Relaxed crystal structures

ScCr2As2 (P4/nmm), relaxed in r2SCAN+rVV10:
{"group": "P4/nmm", "origin": 2, "cell": {"a": 3.762, "c": 12.089}, "sites": [["Sc", "2c", 0.25, 0.25, 0.2018], ["Cr", "2a", 0.75, 0.25, 0], ["Cr", "2c", 0.25, 0.25, 0.6203], ["As", "2c", 0.25, 0.25, 0.4131], ["As", "2c", 0.25, 0.25, 0.8458]]}

ScCr2As2 (P4/nmm), relaxed in r2SCAN+rVV10:
{"group": "P4/nmm", "origin": 2, "cell": {"a": 3.813, "c": 11.976}, "sites": [["Cr", "2c", 0.25, 0.25, 0.1777], ["Cr", "2a", 0.75, 0.25, 0], ["Sc", "2c", 0.25, 0.25, 0.6164], ["As", "2c", 0.25, 0.25, 0.3879], ["As", "2c", 0.25, 0.25, 0.8526]]}

ScCr2As2 (P-3m1), relaxed in r2SCAN+rVV10:
{"group": "P-3m1", "cell": {"a": 4.034, "c": 6.533}, "sites": [["Sc", "1a", 0, 0, 0], ["Cr", "2d", "1/3", "2/3", 0.6272], ["As", "2d", "1/3", "2/3", 0.2352]]}

ScCr2As2 (I4/mmm), relaxed in r2SCAN+rVV10:
{"group": "I4/mmm", "cell": {"a": 3.794, "c": 11.798}, "sites": [["Sc", "2a", 0, 0, 0], ["Cr", "4d", 0, 0.5, 0.25], ["As", "4e", 0, 0, 0.387]]}

ScCr2As2 (P-3m1), relaxed in r2SCAN+rVV10:
{"group": "P-3m1", "cell": {"a": 3.896, "c": 98.666}, "sites": [["Sc", "1a", 0, 0, 0], ["As", "2d", "1/3", "2/3", 0.0158], ["Sc", "2d", "2/3", "1/3", 0.0317], ["As", "2c", 0, 0, 0.0475], ["Sc", "2d", "1/3", "2/3", 0.0634], ["As", "2d", "2/3", "1/3", 0.0793], ["Sc", "2c", 0, 0, 0.0951], ["As", "2d", "1/3", "2/3", 0.111], ["Sc", "2d", "2/3", "1/3", 0.1268], ["As", "2c", 0, 0, 0.1427], ["Sc", "2d", "1/3", "2/3", 0.1584], ["As", "2d", "2/3", "1/3", 0.1744], ["Sc", "2c", 0, 0, 0.19], ["As", "2d", "1/3", "2/3", 0.2061], ["Sc", "2d", "2/3", "1/3", 0.2216], ["As", "2c", 0, 0, 0.238], ["Cr", "2d", "1/3", "2/3", 0.2505], ["As", "2d", "2/3", "1/3", 0.2644], ["Cr", "2d", "1/3", "2/3", 0.2775], ["As", "2c", 0, 0, 0.2909], ["Cr", "2d", "1/3", "2/3", 0.3042], ["As", "2d", "2/3", "1/3", 0.3176], ["Cr", "2d", "1/3", "2/3", 0.3309], ["As", "2c", 0, 0, 0.3443], ["Cr", "2d", "1/3", "2/3", 0.3576], ["As", "2d", "2/3", "1/3", 0.371], ["Cr", "2d", "1/3", "2/3", 0.3843], ["As", "2c", 0, 0, 0.3975], ["Cr", "2d", "1/3", "2/3", 0.4117], ["As", "2d", "2/3", "1/3", 0.4244], ["Cr", "2c", 0, 0, 0.4345], ["Cr", "2d", "1/3", "2/3", 0.4422], ["Cr", "2d", "2/3", "1/3", 0.4517], ["Cr", "2c", 0, 0, 0.4603], ["Cr", "2d", "1/3", "2/3", 0.469], ["Cr", "2d", "2/3", "1/3", 0.4779], ["Cr", "2c", 0, 0, 0.4867], ["Cr", "2d", "1/3", "2/3", 0.4956]]}

ScCr2As2 (P4/nmm), relaxed in r2SCAN+rVV10:
{"group": "P4/nmm", "origin": 2, "cell": {"a": 3.818, "c": 95.275}, "sites": [["Cr", "4f", 0.75, 0.25, 0.0337], ["Cr", "4f", 0.75, 0.25, 0.1012], ["Cr", "4f", 0.75, 0.25, 0.1685], ["Cr", "4f", 0.75, 0.25, 0.236], ["Cr", "2c", 0.25, 0.25, 0.0564], ["Cr", "2c", 0.25, 0.25, 0.1239], ["Cr", "2c", 0.25, 0.25, 0.1913], ["Cr", "2c", 0.25, 0.25, 0.2582], ["Cr", "2c", 0.25, 0.25, 0.989], ["Cr", "2c", 0.25, 0.25, 0.9216], ["Cr", "2c", 0.25, 0.25, 0.8542], ["Cr", "2c", 0.25, 0.25, 0.7868], ["As", "2c", 0.25, 0.25, 0.0153], ["As", "2c", 0.25, 0.25, 0.0828], ["As", "2c", 0.25, 0.25, 0.1502], ["As", "2c", 0.25, 0.25, 0.2176], ["As", "2c", 0.25, 0.25, 0.948], ["As", "2c", 0.25, 0.25, 0.8805], ["As", "2c", 0.25, 0.25, 0.8131], ["As", "2c", 0.25, 0.25, 0.7453], ["As", "2c", 0.25, 0.25, 0.2846], ["Sc", "2c", 0.25, 0.25, 0.3134], ["As", "2c", 0.25, 0.25, 0.3419], ["Sc", "2c", 0.25, 0.25, 0.3707], ["As", "2c", 0.25, 0.25, 0.3994], ["Sc", "2c", 0.25, 0.25, 0.4281], ["As", "2c", 0.25, 0.25, 0.4569], ["Sc", "2c", 0.25, 0.25, 0.4856], ["As", "2c", 0.25, 0.25, 0.5144], ["Sc", "2c", 0.25, 0.25, 0.5431], ["As", "2c", 0.25, 0.25, 0.5719], ["Sc", "2c", 0.25, 0.25, 0.6006], ["As", "2c", 0.25, 0.25, 0.6294], ["Sc", "2c", 0.25, 0.25, 0.658], ["As", "2c", 0.25, 0.25, 0.6869], ["Sc", "2c", 0.25, 0.25, 0.7155]]}

CrAs (Fm-3m), relaxed in r2SCAN+rVV10:
{"group": "Fm-3m", "cell": {"a": 5.127}, "sites": [["Cr", "4a", 0, 0, 0], ["As", "4b", 0.5, 0.5, 0.5]]}

ScCr2As2 (Pnma), relaxed in r2SCAN+rVV10:
{"group": "Pnma", "cell": {"a": 9.569, "b": 3.712, "c": 9.873}, "sites": [["Sc", "4c", 0.0507, 0.25, 0.1421], ["Cr", "4c", 0.3657, 0.25, 0.066], ["Cr", "4c", 0.2277, 0.25, 0.7983], ["As", "4c", 0.3044, 0.25, 0.4914], ["As", "4c", 0.4922, 0.25, 0.8325]]}

ScCr2As2 (Pnma), relaxed in r2SCAN+rVV10:
{"group": "Pnma", "cell": {"a": 9.817, "b": 3.706, "c": 9.821}, "sites": [["Cr", "4c", 0.0573, 0.25, 0.1394], ["Sc", "4c", 0.3615, 0.25, 0.0717], ["Cr", "4c", 0.2121, 0.25, 0.8012], ["As", "4c", 0.3272, 0.25, 0.4917], ["As", "4c", 0.4743, 0.25, 0.8166]]}

LiScCrAs2 (Pnma), relaxed in r2SCAN+rVV10:
{"group": "Pnma", "cell": {"a": 10.11, "b": 3.741, "c": 9.633}, "sites": [["Cr", "4c", 0.0512, 0.25, 0.1335], ["Sc", "4c", 0.3636, 0.25, 0.0647], ["Li", "4c", 0.2183, 0.25, 0.8052], ["As", "4c", 0.3241, 0.25, 0.5019], ["As", "4c", 0.4848, 0.25, 0.8149]]}

ScCr2As2 (P-3m1), relaxed in r2SCAN+rVV10:
{"group": "P-3m1", "cell": {"a": 3.89, "c": 105.497}, "sites": [["Cr", "1a", 0, 0, 0], ["As", "2d", "1/3", "2/3", 0.0125], ["Cr", "2c", 0, 0, 0.025], ["As", "2d", "2/3", "1/3", 0.0375], ["Cr", "2c", 0, 0, 0.0499], ["As", "2d", "1/3", "2/3", 0.0624], ["Cr", "2c", 0, 0, 0.0749], ["As", "2d", "2/3", "1/3", 0.0874], ["Cr", "2c", 0, 0, 0.0999], ["As", "2d", "1/3", "2/3", 0.1123], ["Cr", "2c", 0, 0, 0.1249], ["As", "2d", "2/3", "1/3", 0.1373], ["Cr", "2c", 0, 0, 0.1499], ["As", "2d", "1/3", "2/3", 0.1622], ["Cr", "2c", 0, 0, 0.175], ["As", "2d", "2/3", "1/3", 0.1872], ["Sc", "2c", 0, 0, 0.2035], ["As", "2d", "1/3", "2/3", 0.2177], ["Sc", "2d", "2/3", "1/3", 0.2329], ["As", "2c", 0, 0, 0.2474], ["Sc", "2d", "1/3", "2/3", 0.2624], ["As", "2d", "2/3", "1/3", 0.2771], ["Sc", "2c", 0, 0, 0.292], ["As", "2d", "1/3", "2/3", 0.3068], ["Sc", "2d", "2/3", "1/3", 0.3217], ["As", "2c", 0, 0, 0.3365], ["Sc", "2d", "1/3", "2/3", 0.3514], ["As", "2d", "2/3", "1/3", 0.3661], ["Sc", "2c", 0, 0, 0.3811], ["As", "2d", "1/3", "2/3", 0.3957], ["Sc", "2d", "2/3", "1/3", 0.4105], ["As", "2c", 0, 0, 0.4254], ["Cr", "2d", "1/3", "2/3", 0.4348], ["Cr", "2d", "2/3", "1/3", 0.4414], ["Cr", "2c", 0, 0, 0.4506], ["Cr", "2d", "1/3", "2/3", 0.4586], ["Cr", "2d", "2/3", "1/3", 0.4667], ["Cr", "2c", 0, 0, 0.4752], ["Cr", "2d", "1/3", "2/3", 0.4833], ["Cr", "2d", "2/3", "1/3", 0.4917], ["Cr", "1b", 0, 0, 0.5]]}

ScCr2As2 (Cmcm), relaxed in r2SCAN+rVV10:
{"group": "Cmcm", "cell": {"a": 3.907, "b": 16.059, "c": 5.467}, "sites": [["Sc", "4c", 0, 0.1936, 0.25], ["Cr", "4a", 0, 0, 0], ["Cr", "4c", 0, 0.409, 0.25], ["As", "4c", 0, 0.5694, 0.25], ["As", "4c", 0, 0.8083, 0.25]]}

Cr2As (P4/nmm), relaxed in r2SCAN+rVV10:
{"group": "P4/nmm", "origin": 2, "cell": {"a": 3.769, "c": 6.467}, "sites": [["Cr", "2a", 0.75, 0.25, 0], ["Cr", "2c", 0.25, 0.25, 0.3378], ["As", "2c", 0.25, 0.25, 0.7242]]}

ScCr2As2 (P4/nmm), relaxed in r2SCAN+rVV10:
{"group": "P4/nmm", "origin": 2, "cell": {"a": 3.842, "c": 47.196}, "sites": [["Sc", "2c", 0.25, 0.25, 0.0289], ["Sc", "2c", 0.25, 0.25, 0.1446], ["Sc", "2c", 0.25, 0.25, 0.7979], ["Sc", "2c", 0.25, 0.25, 0.9133], ["Cr", "2c", 0.25, 0.25, 0.2572], ["Cr", "2c", 0.25, 0.25, 0.3405], ["Cr", "2c", 0.25, 0.25, 0.4778], ["Cr", "2c", 0.25, 0.25, 0.6129], ["Cr", "4f", 0.75, 0.25, 0.2983], ["Cr", "4f", 0.75, 0.25, 0.4322], ["As", "2c", 0.25, 0.25, 0.0869], ["As", "2c", 0.25, 0.25, 0.2028], ["As", "2c", 0.25, 0.25, 0.3952], ["As", "2c", 0.25, 0.25, 0.5309], ["As", "2c", 0.25, 0.25, 0.6652], ["As", "2c", 0.25, 0.25, 0.739], ["As", "2c", 0.25, 0.25, 0.8553], ["As", "2c", 0.25, 0.25, 0.9711]]}
